Relaxed structures from a DFT study of these cases:
- an O vacancy with added 2 H near the interface of amorphous SiO2 on amorphous InGaZnO4 (model 2)
- an O vacancy near the interface of amorphous SiO2 on amorphous InGaZnO4 (model 2)

They can include metastable forms and reference structures, such as a clean host or a free molecule. Learned potentials proposed many of the starting structures, and made any amorphous part.

A periodic cell (Ga20H2In20O149Si35Zn20, charge +3, net moment 1 μB), relaxed in r2SCAN:
246
Lattice="11 0 0 0 11 0 0 0 26.7144" pbc="T T T"
In 8.349 5.787 0.082
O 3.463 9.043 0.103
In 10.996 9.015 0.057
Zn 8.992 1.202 0.23
O 6.967 1.47 0.175
Zn 10.713 3.531 0.596
O 7.196 3.962 0.572
O 6.638 6.905 0.751
Zn 5.839 0.163 0.875
O 6.735 9.474 0.909
O 9.713 10.579 1.047
Ga 2.53 10.485 1.088
Zn 2.656 7.525 1.199
O 9.72 7.844 1.303
Zn 2.335 2.521 1.689
O 3.921 6.199 1.715
O 4.217 0.019 1.782
O 9.558 2.409 1.831
O 1.455 9.142 1.831
O 1.019 4.052 2.005
O 9.07 5.344 2.086
O 1.603 0.816 2.171
Zn 10.696 6.582 2.346
In 8.411 9.19 2.254
Zn 10.558 0.692 2.476
In 7.884 3.437 2.57
In 5.689 6.625 2.603
O 1.469 6.808 2.981
O 3.425 3.239 3.061
In 2.796 5.198 3.178
O 6.613 2.007 3.401
Ga 4.612 10.219 3.427
O 7.444 7.619 3.454
O 9.024 10.778 3.51
Ga 1.7 8.559 3.636
O 6.756 5.049 3.658
O 3.612 8.698 3.716
In 0.041 3.538 3.752
Ga 8.492 5.977 3.824
O 6.422 10.173 3.787
Zn 4.811 2.357 3.998
O 0.138 1.55 4.218
Zn 1.948 0.795 4.27
O 9.149 4.046 4.39
O 10.052 6.75 4.424
O 3.909 0.56 4.49
Ga 7.322 0.683 4.477
O 4.436 6.179 4.464
O 0.974 9.963 4.647
O 1.534 4.586 5.076
Zn 6.933 8.638 5.129
Zn 10.072 10.943 5.191
Ga 5.76 5.096 5.341
Ga 3.782 7.639 5.495
O 8.661 1.274 5.645
O 4.619 3.565 5.634
O 1.883 7.736 5.576
In 0.311 6.304 6.033
O 5.077 8.949 6.005
O 8.433 9.532 6.034
Ga 2.786 3.538 6.076
O 6.705 6.728 6.131
O 2.341 1.729 6.208
O 6.212 0.935 6.262
In 9.016 3.214 6.365
O 7.066 4.219 6.449
Ga 1.178 9.434 6.476
In 4.353 10.996 6.493
O 0.007 10.9 6.942
O 9.604 5.298 7.063
O 4.066 6.594 7.138
Zn 7.889 0.404 7.316
Zn 6.122 2.691 7.27
O 10.872 2.965 7.328
Ga 7.808 5.81 7.304
O 2.75 9.857 7.322
Ga 0.889 1.45 7.371
O 10.964 8.263 7.441
Zn 5.636 7.71 7.528
Ga 9.172 8.842 7.535
O 2.845 3.964 7.866
O 8.052 2.271 8.152
O 1.16 6.049 8.164
Ga 3.018 5.76 8.362
O 8.352 7.413 8.366
Zn 10.95 4.512 8.474
O 4.504 0.589 8.592
O 8.478 10.138 8.742
Zn 3.38 2.342 8.839
O 1.651 1.427 9.045
O 5.418 3.055 9.063
O 7.179 5.361 9.059
O 5.534 8.741 9.072
Ga 0.757 7.744 9.192
In 3.648 9.686 9.205
O 2.679 7.718 9.639
Ga 8.675 2.719 9.813
Ga 8.772 6.192 9.819
Ga 5.759 4.639 9.938
Zn 9.973 10.635 9.934
O 9.57 4.409 10.02
O 3.982 5.4 10.025
O 0.545 9.491 9.985
O 10.043 1.555 10.223
In 7.201 9.001 10.236
O 10.517 6.888 10.279
In 5.429 1.321 10.404
Ga 0.782 2.104 10.507
O 3.638 2.374 10.931
O 1.281 3.886 10.863
O 7.424 2.197 11.129
O 3.574 10.574 11.119
Ga 3.607 7.125 11.225
O 8.002 7.193 11.187
Ga 3.124 4.158 11.386
O 6.234 10.604 11.357
Zn 0.044 5.25 11.454
O 8.883 9.821 11.478
O 6.051 4.76 11.746
In 1.584 10.06 11.686
O 5.292 7.754 11.834
O 1.119 1.116 12
O 2.785 5.815 12.301
In 9.696 8.067 12.347
In 7.828 0.468 12.417
O 2.748 8.376 12.431
In 4.575 9.564 12.716
Zn 6.93 3.409 12.823
In 6.795 6.441 12.791
O 10.802 6.415 12.931
In 2.8 1.698 13.034
O 3.714 3.555 13.117
O 0.346 9.266 13.321
Zn 1.467 7.189 13.379
O 6.27 1.75 13.516
O 8.071 4.795 13.71
O 8.125 7.783 13.814
O 2.473 10.738 13.829
O 9.111 0.891 13.895
H 10.018 2.587 14.118
In 3.625 5.244 14.222
O 5.511 10.443 14.283
O 5.412 6.338 14.449
O 10.299 3.448 14.497
Si 1.162 10.06 14.535
Si 5.634 0.958 14.796
O 1.887 2.771 14.86
H 0.934 3.004 14.996
Si 8.952 4.289 15.026
O 4.124 1.622 15.103
O 2.259 6.537 15.129
O 0.189 0.117 15.245
Si 9.567 0.126 15.24
Si 8.213 8.215 15.383
O 8.931 9.646 15.368
O 7.923 3.169 15.631
O 4.122 8.279 15.682
O 1.583 8.988 15.658
Si 5.389 7.284 15.804
Si 3.104 2.568 15.946
O 6.699 8.172 15.966
Si 2.607 7.833 16.087
O 6.474 1.116 16.169
O 3.826 4.053 16.164
O 9.04 7.215 16.328
O 9.104 0.954 16.536
Si 7.819 1.91 16.643
Si 9.226 5.748 16.999
O 5.101 6.219 16.99
O 2.555 1.983 17.287
Si 4.566 4.786 17.493
O 2.549 7.558 17.649
O 7.966 5.171 17.869
O 5.747 3.844 17.976
O 7.851 2.468 18.15
O 10.386 5.982 18.122
O 0.451 0.766 18.361
Si 7.254 3.901 18.593
Si 1.72 1.754 18.654
O 3.483 4.89 18.65
O 1.198 3.17 19.211
Si 2.432 7.903 19.233
O 9.735 9.721 19.286
O 2.863 9.426 19.515
Si 10.671 0.03 19.59
O 2.784 1.06 19.649
O 0.934 7.504 19.643
Si 10.694 6.471 19.662
O 3.425 7.01 20.124
O 7.298 3.998 20.189
Si 3.637 5.424 20.197
O 9.739 1.095 20.389
O 9.531 7.351 20.393
O 0.009 5.118 20.515
Si 2.461 10.684 20.453
Si 1.107 3.929 20.647
Si 9.162 8.918 20.624
O 0.864 10.607 20.619
O 5.106 5.224 20.758
O 2.525 4.619 21.031
O 7.577 8.984 21.003
Si 6.376 4.505 21.425
Si 9.268 0.525 21.84
O 0.841 2.775 21.75
O 9.72 9.912 21.85
O 7.65 0.481 21.947
O 3.146 10.76 21.89
Si 7.106 9.958 22.242
O 5.813 3.25 22.274
O 7.19 5.554 22.313
O 5.512 9.841 22.302
O 9.944 1.431 22.992
Si 4.304 10.648 22.991
Si 0.359 2.206 23.178
O 9.505 4.956 23.408
O 8.814 7.393 23.42
O 4.88 1.076 23.484
Si 8.176 5.892 23.544
Si 5.274 2.626 23.642
O 7.701 9.672 23.738
O 1.315 1.192 24.039
O 3.907 3.349 24.203
O 0.381 3.449 24.202
O 0.859 5.98 24.284
O 3.726 9.867 24.282
Si 8.786 8.673 24.408
Si 10.691 4.865 24.478
O 6.425 2.858 24.779
O 3.16 7.303 24.807
O 10.194 9.266 24.893
O 7.47 5.656 24.952
Si 3.923 8.649 25.315
Si 1.986 6.341 25.385
O 5.518 8.361 25.433
Si 1.151 1.247 25.657
Si 3.414 3.508 25.726
O 8.104 8.166 25.826
O 2.674 4.929 25.935
O 10.166 4.891 26.042
O 10.745 1.829 26.219
O 2.342 2.327 26.27
O 1.458 10.788 26.291
Si 6.325 2.929 26.392
Si 6.659 8.241 26.539
O 1.25 7.133 26.601
O 4.711 3.172 26.7

A periodic cell (Ga20H2In20O149Si35Zn20, charge +4), relaxed in HSE06:
246
Lattice="11 0 0 0 11 0 0 0 26.7144" pbc="T T T"
O 4.675 3.14 0.004
In 8.225 5.738 0.049
In 10.946 8.968 0.005
O 6.889 1.383 0.102
O 3.413 9.129 0.053
O 7.201 3.857 0.561
Zn 10.648 3.583 0.716
O 6.515 6.857 0.703
O 9.56 10.515 0.773
Zn 5.728 0.089 0.859
O 6.664 9.431 0.894
Ga 2.466 10.515 1.133
Zn 2.648 7.58 1.23
O 9.748 7.865 1.326
O 4.116 0.086 1.832
Zn 2.343 2.563 1.788
O 3.882 6.254 1.787
O 1.434 9.179 1.872
Zn 10.451 0.65 2.113
O 9.699 2.497 2.133
O 1.01 4.075 2.116
O 8.958 5.381 2.052
In 8.415 9.208 2.149
O 1.441 0.896 2.276
Zn 10.676 6.58 2.366
In 7.885 3.509 2.6
In 5.658 6.657 2.622
O 1.456 6.829 2.995
O 3.468 3.308 3.103
In 2.767 5.234 3.257
O 6.596 2.098 3.405
O 7.398 7.697 3.383
O 9.014 10.828 3.375
Ga 4.531 10.342 3.514
O 6.735 5.127 3.705
Ga 1.668 8.561 3.671
In 10.998 3.389 3.777
Ga 8.45 6.069 3.8
O 3.555 8.814 3.796
O 6.345 10.292 3.781
Zn 4.806 2.433 4.141
Zn 1.842 0.738 4.221
Ga 7.493 0.703 4.192
O 9.154 4.111 4.369
O 10.021 6.811 4.375
O 4.41 6.274 4.505
O 3.783 0.65 4.606
O 0.884 9.975 4.672
O 0.376 1.789 5.033
Zn 6.903 8.716 5.062
Zn 10 10.858 5.139
O 1.52 4.62 5.203
Ga 5.729 5.214 5.394
O 8.611 1.322 5.556
O 1.855 7.738 5.561
Ga 3.774 7.728 5.554
O 4.569 3.704 5.724
O 8.477 9.545 5.896
In 0.249 6.306 6.005
O 5.109 9.015 6.017
O 6.724 6.817 6.117
Ga 2.802 3.693 6.243
In 8.898 3.32 6.274
O 6.084 1.033 6.53
O 6.98 4.288 6.503
Ga 1.191 9.414 6.476
In 4.319 0.009 6.583
O 2.503 1.899 6.719
O 9.556 5.352 6.931
Ga 0.689 1.618 7.003
O 0.023 10.896 7.018
Zn 7.829 0.479 7.23
O 4.147 6.673 7.193
Ga 7.819 5.885 7.275
O 2.798 9.686 7.292
Zn 6.086 2.764 7.438
O 10.946 8.292 7.409
Ga 9.176 8.878 7.406
Zn 5.721 7.831 7.567
O 10.614 3.005 7.702
O 8.061 2.36 8.075
O 2.689 4.108 8.084
O 1.222 6.202 8.15
O 8.354 7.527 8.327
Ga 3.11 5.954 8.482
Zn 0.626 4.42 8.626
O 8.738 10.303 8.555
O 4.165 0.503 8.684
Zn 2.934 2.084 8.752
O 7.175 5.481 9.023
O 1.085 1.329 9.085
O 5.66 8.912 9.114
Zn 10.644 10.81 9.093
Ga 9.259 2.962 9.24
Ga 0.758 7.755 9.16
O 5.553 2.938 9.318
In 3.61 9.527 9.257
O 2.805 7.558 9.706
Ga 8.762 6.337 9.789
O 1.008 9.526 9.784
O 9.657 4.633 9.929
Ga 5.892 4.603 9.961
O 4.098 5.36 10.121
In 7.464 9.325 10.072
O 10.521 7.075 10.339
In 5.124 1.121 10.406
O 9.807 1.767 10.537
Ga 0.665 2.092 10.707
O 1.197 3.915 10.678
O 3.343 2.302 10.818
O 6.823 0.181 10.969
O 7.945 7.347 11.139
Ga 3.085 4.144 11.225
O 9.237 9.837 11.191
O 3.773 10.433 11.264
Zn 10.955 5.275 11.419
Ga 3.563 7.021 11.376
O 6.408 4.684 11.702
In 1.617 10.022 11.704
In 8.587 0.691 11.994
O 1.172 1.041 12.077
O 5.158 7.68 12.083
O 2.566 5.694 12.303
In 9.665 8.149 12.276
O 2.632 8.276 12.479
In 6.765 6.451 12.703
Zn 6.002 3.122 12.774
O 4.078 3.692 12.807
O 7.885 2.533 12.912
O 10.625 6.382 12.947
In 2.978 1.666 12.971
In 4.375 9.392 13.085
O 5.098 1.418 13.331
O 0.37 9.184 13.306
O 10.418 3.19 13.371
Zn 1.336 7.078 13.441
H 9.357 5.558 13.541
O 8.529 4.994 13.615
O 8.158 7.674 13.804
O 2.5 10.652 13.847
O 8.857 10.933 13.844
Si 8.871 3.405 13.853
H 0.108 2.956 14.006
In 3.466 5.005 14.226
O 5.433 6.041 14.449
Si 1.183 9.961 14.532
O 2.256 2.886 14.558
O 5.479 10.208 14.564
Si 5.36 0.776 14.84
O 2.216 6.394 15.16
Si 9.52 10.651 15.246
O 0.132 10.932 15.244
O 8.667 3.052 15.423
Si 8.285 7.874 15.391
O 6.586 1.491 15.614
O 1.673 8.87 15.61
O 4.042 1.259 15.707
O 4.182 8.015 15.652
O 9.22 9.113 15.734
Si 5.442 6.996 15.779
Si 3.03 2.49 15.921
O 6.796 7.827 16.015
Si 2.642 7.689 16.086
O 3.906 3.912 16.166
O 9.03 6.592 16.179
Si 7.997 1.854 16.318
O 8.93 0.572 16.42
O 5.188 6.03 17.045
O 2.05 2.278 17.134
Si 4.6 4.607 17.496
Si 9.101 5.954 17.599
O 2.541 7.52 17.667
O 7.929 2.362 17.853
O 5.765 3.648 17.997
O 8.026 4.952 18.073
O 0.254 0.883 18.391
O 10.267 6.338 18.536
Si 1.54 1.864 18.594
Si 7.243 3.583 18.61
O 3.515 4.769 18.646
Si 2.58 7.912 19.246
O 2.72 1.084 19.394
O 1.113 3.224 19.352
O 9.713 9.764 19.438
O 2.972 9.447 19.489
Si 10.625 0.103 19.661
O 1.129 7.556 19.847
O 3.622 6.975 20.029
Si 3.751 5.378 20.147
Si 10.85 6.642 20.075
O 7.277 3.577 20.203
Si 2.498 10.759 20.32
O 9.726 1.171 20.496
O 5.244 5.115 20.627
O 0.909 10.653 20.554
O 0.117 5.205 20.74
Si 1.192 3.975 20.778
O 9.74 7.518 20.823
Si 9.228 9.052 20.844
O 2.637 4.655 21.052
O 7.636 9.068 21.134
Si 6.391 4.288 21.389
O 3.219 10.913 21.74
O 0.937 2.846 21.897
Si 9.251 0.653 21.958
O 9.776 10.078 22.012
O 7.638 0.557 22.079
O 7.285 5.301 22.231
O 5.666 3.163 22.276
O 5.515 9.885 22.335
Si 7.102 10.026 22.354
Si 4.247 10.661 22.948
O 9.902 1.608 23.078
Si 0.362 2.287 23.287
O 8.577 7.351 23.38
O 9.537 4.988 23.469
Si 8.124 5.795 23.524
O 4.787 1.041 23.583
Si 5.173 2.592 23.682
O 7.705 9.71 23.835
O 1.243 1.21 24.137
O 3.594 9.803 24.149
O 3.821 3.326 24.249
O 0.396 3.492 24.343
O 0.85 6.005 24.344
Si 8.718 8.579 24.419
Si 10.682 4.907 24.574
O 6.355 2.84 24.774
O 3.161 7.291 24.825
O 10.181 9.037 24.83
O 7.391 5.536 24.908
Si 3.864 8.682 25.276
Si 1.992 6.354 25.428
O 5.466 8.43 25.399
Si 1.07 1.308 25.75
Si 3.366 3.511 25.779
O 8.034 8.073 25.837
O 2.671 4.947 25.987
O 10.12 4.929 26.116
O 10.635 1.863 26.299
O 2.264 2.369 26.359
Si 6.276 2.873 26.388
O 1.364 10.854 26.387
Si 6.575 8.209 26.523
Zn 8.847 1.011 26.569
O 1.266 7.164 26.628

A periodic cell (Ga20H2In20O149Si35Zn20, charge +4), relaxed in HSE06:
246
Lattice="11 0 0 0 11 0 0 0 26.7144" pbc="T T T"
In 8.214 5.733 0.034
In 10.937 8.973 0.003
O 6.884 1.381 0.096
O 3.404 9.132 0.056
O 7.2 3.854 0.553
Zn 10.644 3.589 0.715
O 6.506 6.852 0.692
O 9.554 10.521 0.769
Zn 5.723 0.086 0.852
O 6.661 9.429 0.889
Ga 2.456 10.522 1.135
Zn 2.634 7.59 1.233
O 9.744 7.875 1.33
O 4.11 0.09 1.825
Zn 2.337 2.569 1.787
O 3.871 6.262 1.783
O 1.422 9.189 1.876
O 8.951 5.385 2.042
Zn 10.443 0.654 2.112
O 9.698 2.503 2.131
O 1.004 4.082 2.118
In 8.409 9.218 2.15
O 1.433 0.905 2.282
Zn 10.668 6.582 2.362
In 7.884 3.511 2.595
In 5.651 6.66 2.611
O 1.446 6.841 2.995
O 3.456 3.317 3.108
In 2.754 5.244 3.251
O 6.591 2.103 3.398
O 7.388 7.699 3.374
O 9.003 10.841 3.372
Ga 4.519 10.345 3.507
O 6.729 5.132 3.695
Ga 1.647 8.572 3.678
In 10.995 3.385 3.781
Ga 8.443 6.076 3.789
O 3.535 8.822 3.8
O 6.334 10.295 3.772
Zn 4.802 2.435 4.13
Zn 1.825 0.747 4.233
Ga 7.479 0.708 4.194
O 9.149 4.113 4.365
O 10.011 6.811 4.374
O 4.404 6.282 4.501
O 3.771 0.657 4.592
O 0.868 9.983 4.688
O 0.363 1.794 5.057
Zn 6.896 8.72 5.054
Zn 9.99 10.869 5.144
O 1.51 4.63 5.198
Ga 5.728 5.225 5.382
Ga 3.757 7.738 5.546
O 8.6 1.327 5.559
O 1.834 7.743 5.568
O 4.572 3.708 5.721
O 8.492 9.523 5.862
In 0.233 6.315 6.011
O 5.099 9.022 6.009
O 6.721 6.829 6.116
Ga 2.797 3.697 6.218
In 8.896 3.325 6.271
O 6.072 1.044 6.482
O 6.982 4.304 6.487
Ga 1.165 9.42 6.498
In 4.307 0.017 6.564
O 2.506 1.905 6.703
O 9.553 5.347 6.939
Ga 0.697 1.597 7.05
O 10.99 10.891 7.049
Zn 7.802 0.509 7.227
O 4.123 6.688 7.186
Ga 7.817 5.896 7.275
O 2.784 9.703 7.283
Zn 6.052 2.781 7.381
O 10.937 8.288 7.437
Ga 9.17 8.887 7.393
Zn 5.707 7.828 7.554
O 10.611 3.008 7.731
O 8.036 2.385 8.074
O 2.689 4.127 8.056
O 1.195 6.205 8.191
O 8.376 7.529 8.336
Ga 3.085 5.984 8.479
O 8.672 10.308 8.521
Zn 0.678 4.392 8.611
O 4.184 0.505 8.667
Zn 2.993 2.121 8.723
O 1.147 1.318 9.049
O 7.131 5.525 9.01
O 5.64 8.897 9.105
O 5.473 2.949 9.248
Ga 9.252 2.973 9.231
Ga 0.727 7.751 9.213
In 3.606 9.536 9.235
Zn 10.556 10.804 9.173
O 2.797 7.586 9.712
Ga 8.731 6.354 9.814
O 0.969 9.532 9.812
Ga 5.847 4.606 9.905
O 9.56 4.63 9.997
In 7.436 9.334 10.046
O 4.052 5.375 10.111
In 5.11 1.136 10.404
O 10.515 7.062 10.433
O 9.841 1.725 10.466
Ga 0.706 2.073 10.654
O 1.177 3.913 10.661
O 3.325 2.32 10.817
O 6.81 0.183 10.958
O 7.936 7.399 11.147
O 9.271 9.903 11.092
Ga 3.057 4.166 11.233
O 3.794 10.446 11.241
Ga 3.596 7.024 11.364
Zn 10.834 5.132 11.473
O 6.323 4.678 11.641
In 1.656 10.04 11.7
In 8.578 0.723 11.964
O 1.152 1.053 12.069
O 5.199 7.652 12.09
O 2.534 5.732 12.307
In 9.623 8.259 12.261
O 2.689 8.307 12.462
Zn 5.981 3.14 12.732
In 6.825 6.385 12.734
O 7.876 2.538 12.845
O 4.032 3.711 12.816
In 2.952 1.695 12.979
O 10.628 6.393 12.989
In 4.447 9.4 13.043
O 10.338 3.48 13.201
O 5.081 1.433 13.272
O 0.402 9.112 13.312
Zn 1.401 7.152 13.443
O 8.306 5.082 13.579
H 9.969 5.975 13.582
Si 8.76 3.574 13.75
H 0.017 3.157 13.807
O 8.204 7.758 13.798
O 2.488 10.663 13.818
O 8.879 10.816 13.754
In 3.46 5.042 14.231
O 5.391 6.065 14.456
Si 1.189 9.969 14.524
O 5.495 10.252 14.541
O 2.216 2.909 14.559
Si 5.362 0.825 14.792
O 2.209 6.447 15.161
Si 9.505 10.659 15.2
O 0.115 10.946 15.184
O 8.713 3.107 15.316
Si 8.299 7.908 15.389
O 6.586 1.585 15.529
O 1.687 8.923 15.64
O 4.042 1.301 15.657
O 4.189 8.053 15.683
Si 5.434 7.011 15.785
O 9.206 9.156 15.781
Si 3.01 2.513 15.909
O 6.806 7.82 15.998
Si 2.648 7.73 16.106
Si 8.011 1.945 16.219
O 3.874 3.941 16.163
O 9.067 6.631 16.167
O 8.913 0.641 16.314
O 2.058 2.262 17.134
O 5.173 6.049 17.054
Si 4.584 4.623 17.492
Si 9.1 5.985 17.586
O 2.532 7.531 17.681
O 7.954 2.446 17.76
O 5.751 3.656 17.974
O 7.986 5.021 18.054
O 0.249 0.878 18.387
O 10.273 6.327 18.531
Si 1.535 1.859 18.592
Si 7.239 3.62 18.566
O 3.504 4.774 18.648
O 1.108 3.221 19.346
Si 2.574 7.913 19.263
O 2.712 1.082 19.398
O 9.706 9.76 19.434
O 2.97 9.446 19.507
Si 10.618 0.1 19.659
O 1.121 7.557 19.859
O 3.613 6.972 20.042
Si 10.844 6.637 20.074
O 7.277 3.583 20.162
Si 3.745 5.374 20.152
Si 2.49 10.761 20.329
O 9.716 1.166 20.492
O 5.241 5.109 20.622
O 0.9 10.653 20.556
O 0.114 5.201 20.739
Si 1.187 3.969 20.775
O 9.725 7.511 20.812
Si 9.218 9.048 20.839
O 2.633 4.645 21.054
O 7.626 9.067 21.129
Si 6.399 4.281 21.366
O 3.207 10.921 21.749
O 0.928 2.837 21.89
Si 9.243 0.648 21.955
O 9.767 10.072 22.008
O 7.631 0.554 22.078
O 7.298 5.292 22.207
O 5.683 3.156 22.263
O 5.505 9.886 22.333
Si 7.092 10.023 22.35
Si 4.242 10.666 22.951
O 9.896 1.603 23.075
Si 0.356 2.283 23.282
O 8.574 7.348 23.37
O 9.539 4.987 23.461
Si 8.123 5.791 23.508
O 4.789 1.046 23.58
Si 5.18 2.596 23.672
O 7.696 9.704 23.83
O 1.237 1.209 24.135
O 3.828 3.334 24.238
O 3.589 9.812 24.155
O 0.395 3.492 24.335
O 0.847 6.006 24.343
Si 8.712 8.574 24.412
Si 10.681 4.907 24.568
O 6.359 2.841 24.767
O 3.153 7.298 24.824
O 10.173 9.035 24.827
O 7.385 5.53 24.889
Si 3.857 8.688 25.279
Si 1.987 6.357 25.427
O 5.458 8.435 25.398
Si 1.066 1.313 25.747
Si 3.366 3.514 25.768
O 8.028 8.065 25.829
O 2.67 4.95 25.98
O 10.114 4.929 26.11
O 10.631 1.87 26.296
O 2.263 2.374 26.352
Si 6.273 2.872 26.38
O 1.357 10.86 26.388
Si 6.571 8.207 26.518
Zn 8.843 1.016 26.562
O 1.258 7.165 26.628
O 4.673 3.141 26.71

A periodic cell (Ga20H2In20O149Si35Zn20, charge +2), relaxed in HSE06:
246
Lattice="11 0 0 0 11 0 0 0 26.7144" pbc="T T T"
In 10.979 9.016 0.011
O 6.947 1.431 0.131
In 8.351 5.743 0.076
O 3.476 9.041 0.065
Zn 8.997 1.135 0.194
Zn 10.703 3.499 0.608
O 7.2 3.925 0.552
O 6.671 6.883 0.73
Zn 5.844 0.107 0.851
O 6.768 9.438 0.899
O 9.731 10.521 0.953
Ga 2.533 10.488 1.072
Zn 2.676 7.539 1.183
O 9.76 7.8 1.271
Zn 2.349 2.545 1.712
O 3.963 6.248 1.744
O 9.515 2.372 1.776
O 1.479 9.133 1.813
O 4.227 10.981 1.768
O 0.995 4.047 2.027
O 1.634 0.825 2.137
O 9.057 5.321 2.071
In 8.502 9.193 2.194
Zn 10.735 6.546 2.315
Zn 10.575 0.706 2.386
In 7.903 3.435 2.561
In 5.737 6.646 2.6
O 3.477 3.293 3.036
O 1.498 6.803 2.988
In 2.853 5.232 3.202
O 6.632 2.011 3.375
O 7.474 7.635 3.438
Ga 4.583 10.245 3.443
O 8.979 10.749 3.505
Ga 1.703 8.565 3.623
O 6.771 5.068 3.666
O 3.593 8.726 3.749
In 0.079 3.558 3.804
Ga 8.508 5.984 3.798
O 6.369 10.181 3.81
Zn 4.836 2.372 4.02
Zn 1.939 0.777 4.201
O 0.18 1.593 4.245
Ga 7.448 0.633 4.296
O 9.165 4.036 4.376
O 10.078 6.718 4.401
O 3.88 0.595 4.487
O 4.452 6.223 4.478
O 0.982 9.961 4.635
Zn 10.117 0.065 5.131
O 1.555 4.602 5.104
Zn 6.91 8.669 5.112
Ga 5.77 5.125 5.344
Ga 3.768 7.67 5.51
O 8.598 1.288 5.616
O 4.614 3.622 5.615
O 1.863 7.748 5.595
In 0.313 6.32 6.024
O 5.044 8.978 6.032
Ga 2.808 3.559 6.105
O 8.323 9.549 6.127
O 6.69 6.736 6.151
O 2.4 1.752 6.297
In 8.982 3.2 6.343
O 6.123 0.983 6.37
In 4.301 0.051 6.507
O 7.063 4.232 6.469
Ga 1.161 9.46 6.471
O 0.01 10.927 6.924
O 9.592 5.32 7.036
Zn 7.816 0.354 7.242
O 4.034 6.639 7.169
Zn 6.139 2.7 7.319
O 10.847 2.98 7.293
Ga 7.799 5.818 7.312
O 2.729 9.877 7.341
Ga 0.88 1.475 7.359
Zn 5.622 7.746 7.528
O 10.947 8.295 7.46
Ga 9.151 8.855 7.558
O 2.863 3.994 7.892
O 8.066 2.264 8.156
O 1.141 6.065 8.176
Zn 10.897 4.534 8.43
Ga 3 5.785 8.378
O 8.352 7.408 8.377
O 4.449 0.596 8.656
O 8.469 10.139 8.783
Zn 3.342 2.342 8.854
O 1.588 1.484 9.061
O 5.413 3.066 9.113
O 7.151 5.383 9.076
O 5.523 8.731 9.116
Ga 0.73 7.758 9.197
In 3.647 9.681 9.205
O 2.653 7.733 9.67
Ga 8.658 2.721 9.809
Ga 8.744 6.209 9.829
O 9.545 4.422 10.012
Ga 5.737 4.659 9.96
O 0.514 9.486 10.033
Zn 9.959 10.652 9.951
O 3.958 5.411 10.058
In 7.205 9.038 10.232
O 10.008 1.568 10.292
O 10.492 6.894 10.284
In 5.404 1.331 10.412
Ga 0.747 2.119 10.541
O 1.259 3.883 10.936
O 3.627 2.38 10.978
O 7.412 2.21 11.144
O 3.553 10.549 11.128
Ga 3.581 7.14 11.247
O 7.98 7.219 11.2
Ga 3.097 4.167 11.41
Zn 0.011 5.268 11.445
O 6.229 10.629 11.365
O 8.862 9.831 11.517
In 1.578 10.058 11.702
O 6.044 4.78 11.771
O 5.261 7.749 11.879
O 1.112 1.106 12.008
O 2.776 5.83 12.326
In 7.829 0.494 12.409
In 9.672 8.082 12.356
O 2.735 8.391 12.463
In 4.574 9.575 12.699
Zn 6.926 3.413 12.822
In 6.777 6.455 12.798
O 10.783 6.445 12.925
In 2.764 1.714 13.044
O 3.656 3.572 13.153
O 0.341 9.273 13.343
Zn 1.446 7.204 13.396
O 6.278 1.75 13.538
O 8.06 4.779 13.748
O 8.114 7.764 13.835
O 9.083 0.864 13.924
O 2.448 10.772 13.854
H 10.01 2.567 14.165
In 3.619 5.27 14.227
O 5.464 10.452 14.283
O 10.287 3.428 14.536
O 5.408 6.335 14.475
Si 1.154 10.07 14.549
Si 5.62 0.957 14.798
O 1.868 2.758 14.901
H 0.922 3.001 15.038
O 4.126 1.644 15.108
Si 8.936 4.266 15.051
O 2.257 6.551 15.141
O 0.165 0.102 15.274
Si 9.547 0.099 15.259
Si 8.205 8.192 15.4
O 8.932 9.614 15.391
O 7.922 3.146 15.669
O 4.126 8.276 15.712
O 1.595 9.004 15.671
Si 5.387 7.28 15.826
Si 3.108 2.579 15.954
O 6.695 8.167 15.988
Si 2.607 7.841 16.095
O 6.456 1.094 16.176
O 3.815 4.068 16.174
O 9.018 7.185 16.345
O 9.075 0.914 16.56
Si 7.799 1.876 16.66
Si 9.225 5.721 17.007
O 5.109 6.216 17.013
O 2.598 1.989 17.306
Si 4.567 4.785 17.499
O 2.544 7.549 17.653
O 7.988 5.131 17.895
O 5.748 3.837 17.964
O 10.399 5.966 18.11
O 7.82 2.427 18.168
O 0.486 0.768 18.354
Si 7.247 3.87 18.597
Si 1.752 1.752 18.66
O 3.5 4.886 18.668
O 1.228 3.163 19.218
Si 2.443 7.892 19.233
O 9.767 9.722 19.249
O 2.873 9.415 19.502
Si 10.699 0.026 19.572
O 2.812 1.047 19.649
Si 10.704 6.459 19.646
O 0.952 7.479 19.645
O 3.443 7.011 20.123
O 7.277 3.969 20.188
Si 3.644 5.425 20.21
O 9.765 1.091 20.36
O 9.543 7.355 20.352
Si 2.483 10.671 20.444
O 0.007 5.105 20.497
Si 1.113 3.928 20.648
Si 9.181 8.922 20.58
O 0.887 10.602 20.602
O 5.103 5.217 20.784
O 7.598 8.994 20.95
O 2.518 4.637 21.035
Si 6.368 4.472 21.43
O 0.849 2.778 21.746
Si 9.289 0.521 21.807
O 9.739 9.911 21.8
O 7.674 0.477 21.904
O 3.174 10.732 21.872
Si 7.141 9.954 22.206
O 5.801 3.211 22.256
O 7.194 5.502 22.317
O 5.549 9.838 22.263
O 9.959 1.421 22.961
Si 4.336 10.621 22.969
Si 0.366 2.202 23.171
O 9.521 4.963 23.409
O 8.77 7.377 23.366
O 4.894 1.049 23.473
Si 8.178 5.873 23.538
Si 5.278 2.599 23.634
O 7.748 9.674 23.691
O 1.324 1.194 24.023
O 3.913 3.322 24.182
O 0.373 3.441 24.187
O 3.767 9.825 24.243
O 0.881 5.956 24.278
Si 8.811 8.646 24.367
Si 10.7 4.859 24.482
O 6.43 2.843 24.758
O 3.185 7.285 24.775
O 10.243 9.168 24.816
O 7.486 5.643 24.946
Si 3.947 8.624 25.296
Si 2.012 6.331 25.369
O 5.538 8.334 25.428
Si 1.17 1.251 25.646
Si 3.429 3.496 25.706
O 8.12 8.167 25.785
O 2.715 4.927 25.91
O 10.177 4.878 26.039
O 10.764 1.822 26.197
O 2.351 2.336 26.248
O 1.49 10.791 26.259
Si 6.331 2.896 26.374
Si 6.691 8.219 26.523
O 1.287 7.125 26.578
O 4.722 3.157 26.67
